Relaxed point defects in WFePt2 (Pmmn)

Each is one defect in a periodic cell, named by the atoms that it adds and removes. Nearby atoms may have rearranged, and its site needn't be the most stable one. Unless it was free, the lattice is the bulk crystal's, which may come from another functional.

One Fe vacancy (Fe15Pt32W16, net moment 30.8 μB), relaxed in r2SCAN:
63
Lattice="8.8703 -5.3984 0 17.7406 0 0 -8.8703 10.7968 9.6154" pbc="T T T"
W 18.849 -4.086 0.765
W 9.979 -4.011 0.765
W 14.414 -4.049 0.774
W 23.285 -4.049 0.774
Fe 5.539 -1.35 0.774
Fe 14.419 -1.35 0.774
Fe 18.849 -1.35 0.766
Pt 7.775 -2.694 1.554
Pt 12.184 -2.694 1.554
Pt 16.636 -2.705 1.568
Pt 21.063 -2.705 1.568
Pt 3.322 0.005 1.568
Pt 7.775 -0.006 1.554
Pt 12.184 -0.006 1.554
Pt 16.636 0.005 1.568
Pt 5.54 -0.003 3.237
Pt 9.979 -0.004 3.233
Pt 14.418 -0.003 3.237
Pt 18.849 -0.001 3.233
Pt 1.109 2.704 3.233
Pt 5.548 2.703 3.237
Pt 9.979 2.7 3.233
Pt 14.41 2.703 3.237
Fe 7.764 1.348 4.035
Fe 12.195 1.348 4.035
Fe 3.324 1.351 4.035
Fe 16.634 1.351 4.035
W -1.097 4.049 4.028
W 3.314 4.049 4.028
W 7.767 4.049 4.037
W 12.191 4.049 4.037
W 5.544 1.35 5.575
W 9.979 1.347 5.57
W 14.414 1.35 5.575
W 18.849 1.352 5.57
Fe 1.109 4.049 5.588
Fe 5.544 4.049 5.577
Fe 9.979 4.049 5.565
Fe 14.414 4.049 5.577
Pt 3.332 2.695 6.382
Pt 7.765 2.699 6.376
Pt 12.193 2.699 6.376
Pt 16.626 2.695 6.382
Pt -1.114 5.403 6.382
Pt 3.332 5.403 6.382
Pt 7.765 5.398 6.376
Pt 12.193 5.398 6.376
Pt 1.109 5.399 8.044
Pt 5.56 5.393 8.049
Pt 14.399 5.393 8.049
Pt -3.311 8.103 8.049
Pt 5.528 8.103 8.049
Pt 9.979 8.097 8.044
Pt 9.979 5.386 8.065
Pt 1.109 8.11 8.065
Fe 7.769 6.743 8.846
Fe 12.189 6.743 8.846
Fe -1.101 6.753 8.846
Fe 3.319 6.753 8.846
W -5.541 9.447 8.847
W 7.759 9.447 8.847
W -1.099 9.447 8.884
W 3.317 9.447 8.884
